Relaxed crystal structures

CuVO3 (C2/c), relaxed in r2SCAN+U:
{"group": "C2/c", "cell": {"a": 10.301, "b": 8.377, "c": 5.954, "beta": 108.96}, "sites": [["Cu", "4e", 0, 0.9205, 0.25], ["Cu", "4e", 0, 0.291, 0.25], ["V", "8f", 0.2883, 0.0944, 0.2686], ["O", "8f", 0.1163, 0.1097, 0.1802], ["O", "8f", 0.3497, 0.2744, 0.2627], ["O", "8f", 0.3515, 0.9663, 0.0788]]}

Li3CuO3 (P42/mnm), relaxed in r2SCAN+U:
{"group": "P4_2/mnm", "cell": {"a": 8.662, "c": 3.563}, "sites": [["Li", "4f", 0.167, 0.167, 0], ["Li", "8i", 0.1409, 0.6027, 0], ["Cu", "4f", 0.3866, 0.3866, 0], ["O", "4g", 0.3981, 0.6019, 0], ["O", "8i", 0.1769, 0.3874, 0]]}
